Relaxed surfaces of IrCu (R-3m)

Miller indices refer to the conventional cell with roughly a = 2.7 Å, c = 25.3 Å. A slab's termination, or an adsorbate's site, needn't be the most stable one. Unless it was free, the lattice is the bulk crystal's, which may come from another functional.

A (0001) slab (2 Cu and 2 Ir atoms), relaxed in r2SCAN:
4
Lattice="2.6763 0 0 -1.3382 2.3177 0 0 0 20.7987" pbc="T T F"
Cu 0 0 7.195
Ir 0 1.545 9.303
Ir 1.338 0.773 11.495
Cu 0 0 13.604

A (0001) slab with H added as an adsorbate (8 Cu, 1 H and 8 Ir atoms), relaxed in r2SCAN with the first 8 atoms held:
17
Lattice="5.3526 0 0 -2.6763 4.6355 0 0 0 20.7987" pbc="T T F"
Cu 0 0 5.945
Cu 2.676 0 5.945
Cu -1.338 2.318 5.945
Cu 1.338 2.318 5.945
Ir 0 1.545 8.053
Ir 2.676 1.545 8.053
Ir -1.338 3.863 8.053
Ir 1.338 3.863 8.053
Ir 1.339 0.772 10.212
Ir 4.014 0.772 10.212
Ir 0 3.091 10.212
Ir 2.676 3.09 10.366
Cu 2.676 0 12.306
Cu 0 0.051 12.387
Cu -1.294 2.292 12.387
Cu 1.294 2.292 12.387
H 0 1.545 13.296

A (0001) slab with H added as an adsorbate (8 Cu, 1 H and 8 Ir atoms), relaxed in r2SCAN with the first 8 atoms held:
17
Lattice="5.3526 0 0 -2.6763 4.6355 0 0 0 20.7987" pbc="T T F"
Cu 0 0 5.945
Cu 2.676 0 5.945
Cu -1.338 2.318 5.945
Cu 1.338 2.318 5.945
Ir 0 1.545 8.053
Ir 2.676 1.545 8.053
Ir -1.338 3.863 8.053
Ir 1.338 3.863 8.053
Ir 4.014 0.773 10.172
Ir 1.338 0.766 10.276
Ir -0.006 3.094 10.276
Ir 2.682 3.094 10.276
Cu 1.338 2.318 12.348
Cu 2.73 0.031 12.375
Cu 5.299 0.031 12.375
Cu 4.014 2.256 12.375
H 4.014 0.773 13.313

A (0001) slab with H added as an adsorbate (8 Cu, 1 H and 8 Ir atoms), relaxed in r2SCAN with the first 8 atoms held:
17
Lattice="5.3526 0 0 -2.6763 4.6355 0 0 0 20.7987" pbc="T T F"
Cu 0 0 5.945
Cu 2.676 0 5.945
Cu -1.338 2.318 5.945
Cu 1.338 2.318 5.945
Ir 0 1.545 8.053
Ir 2.676 1.545 8.053
Ir -1.338 3.863 8.053
Ir 1.338 3.863 8.053
Ir 1.333 0.77 10.236
Ir 4.02 0.77 10.236
Ir 2.676 3.096 10.236
Ir 0 3.09 10.264
Cu 2.676 0.014 12.344
Cu 1.35 2.311 12.344
Cu 4.003 2.311 12.344
Cu 0 0 12.395
H 0 0 13.889

A (0001) slab with CO added as an adsorbate (1 C, 8 Cu, 8 Ir and 1 O atoms), relaxed in r2SCAN with the first 8 atoms held:
18
Lattice="5.3526 0 0 -2.6763 4.6355 0 0 0 20.7987" pbc="T T F"
Cu 0 0 5.945
Cu 2.676 0 5.945
Cu -1.338 2.318 5.945
Cu 1.338 2.318 5.945
Ir 0 1.545 8.053
Ir 2.676 1.545 8.053
Ir -1.338 3.863 8.053
Ir 1.338 3.863 8.053
Ir 1.339 0.773 10.224
Ir 0 3.093 10.221
Ir 2.678 3.093 10.225
Ir 4.015 0.775 10.337
Cu 1.339 2.32 12.309
Cu -1.339 2.349 12.405
Cu -2.65 4.623 12.404
Cu -0.025 4.624 12.405
C -1.32 3.861 13.752
O -1.333 3.862 14.919

A (0001) slab with CO added as an adsorbate (1 C, 8 Cu, 8 Ir and 1 O atoms), relaxed in r2SCAN with the first 8 atoms held:
18
Lattice="5.3526 0 0 -2.6763 4.6355 0 0 0 20.7987" pbc="T T F"
Cu 0 0 5.945
Cu 2.676 0 5.945
Cu -1.338 2.318 5.945
Cu 1.338 2.318 5.945
Ir 0 1.545 8.053
Ir 2.676 1.545 8.053
Ir -1.338 3.863 8.053
Ir 1.338 3.863 8.053
Ir 0 3.09 10.176
Ir 1.341 0.774 10.277
Ir 4.012 0.774 10.277
Ir 2.676 3.087 10.277
Cu 0 0 12.351
Cu -1.308 2.335 12.392
Cu 1.308 2.335 12.392
Cu 0 4.601 12.392
C 0 3.09 13.769
O 0 3.09 14.934

A (0001) slab with CO added as an adsorbate (1 C, 8 Cu, 8 Ir and 1 O atoms), relaxed in r2SCAN with the first 8 atoms held:
18
Lattice="5.3526 0 0 -2.6763 4.6355 0 0 0 20.7987" pbc="T T F"
Cu 0 0 5.945
Cu 2.676 0 5.945
Cu -1.338 2.318 5.945
Cu 1.338 2.318 5.945
Ir 0 1.545 8.053
Ir 2.676 1.545 8.053
Ir -1.338 3.863 8.053
Ir 1.338 3.863 8.053
Ir 1.344 0.769 10.242
Ir 4.009 0.769 10.244
Ir 0 3.096 10.24
Ir 2.677 3.09 10.256
Cu 0 0.008 12.33
Cu -1.333 2.313 12.329
Cu 1.336 2.315 12.328
Cu 2.678 0.001 12.416
C -0.054 4.556 14.221
O -0.088 4.507 15.361

A (0001) slab (8 Cu and 8 Ir atoms), relaxed in HSE06+D4 with the first 8 atoms held:
16
Lattice="5.3526 0 0 -2.6763 4.6355 0 0 0 20.7987" pbc="T T F"
Cu 0 0 5.945
Cu 2.676 0 5.945
Cu -1.338 2.318 5.945
Cu 1.338 2.318 5.945
Ir 0 1.545 8.053
Ir 2.676 1.545 8.053
Ir -1.338 3.863 8.053
Ir 1.338 3.863 8.053
Ir 1.338 0.773 10.195
Ir 4.014 0.773 10.195
Ir 0 3.09 10.195
Ir 2.676 3.09 10.195
Cu 0 0 12.298
Cu 2.676 0 12.298
Cu -1.338 2.318 12.298
Cu 1.338 2.318 12.298

A (0001) slab with H added as an adsorbate (8 Cu, 1 H and 8 Ir atoms), relaxed in HSE06+D4 with the first 8 atoms held:
17
Lattice="5.3526 0 0 -2.6763 4.6355 0 0 0 20.7987" pbc="T T F"
Cu 0 0 5.945
Cu 2.676 0 5.945
Cu -1.338 2.318 5.945
Cu 1.338 2.318 5.945
Ir 0 1.545 8.053
Ir 2.676 1.545 8.053
Ir -1.338 3.863 8.053
Ir 1.338 3.863 8.053
Ir 1.336 0.774 10.171
Ir 4.017 0.774 10.171
Ir 0 3.087 10.171
Ir 2.676 3.09 10.295
Cu 0 0.048 12.345
Cu 2.676 0 12.264
Cu -1.296 2.294 12.345
Cu 1.296 2.294 12.345
H 0 1.545 13.283

A (0001) slab with CO added as an adsorbate (1 C, 8 Cu, 8 Ir and 1 O atoms), relaxed in HSE06+D4 with the first 8 atoms held:
18
Lattice="5.3526 0 0 -2.6763 4.6355 0 0 0 20.7987" pbc="T T F"
Cu 0 0 5.945
Cu 2.676 0 5.945
Cu -1.338 2.318 5.945
Cu 1.338 2.318 5.945
Ir 0 1.545 8.053
Ir 2.676 1.545 8.053
Ir -1.338 3.863 8.053
Ir 1.338 3.863 8.053
Ir 1.347 0.767 10.187
Ir 4.005 0.767 10.188
Ir 0 3.1 10.186
Ir 2.676 3.091 10.21
Cu -0.001 0.008 12.28
Cu -1.332 2.313 12.279
Cu 1.333 2.314 12.279
Cu -0.001 4.635 12.332
C -0.025 4.598 14.152
O -0.042 4.571 15.286

A (0001) slab with CO added as an adsorbate (1 C, 8 Cu, 8 Ir and 1 O atoms), relaxed in HSE06+D4 with the first 8 atoms held:
18
Lattice="5.3526 0 0 -2.6763 4.6355 0 0 0 20.7987" pbc="T T F"
Cu 0 0 5.945
Cu 2.676 0 5.945
Cu -1.338 2.318 5.945
Cu 1.338 2.318 5.945
Ir 0 1.545 8.053
Ir 2.676 1.545 8.053
Ir -1.338 3.863 8.053
Ir 1.338 3.863 8.053
Ir 1.338 0.772 10.182
Ir 0 3.091 10.181
Ir 2.677 3.091 10.182
Ir 4.014 0.773 10.256
Cu -1.338 2.346 12.337
Cu 1.339 2.318 12.268
Cu -2.652 4.621 12.337
Cu -0.025 4.621 12.336
C -1.331 3.861 13.718
O -1.338 3.862 14.872
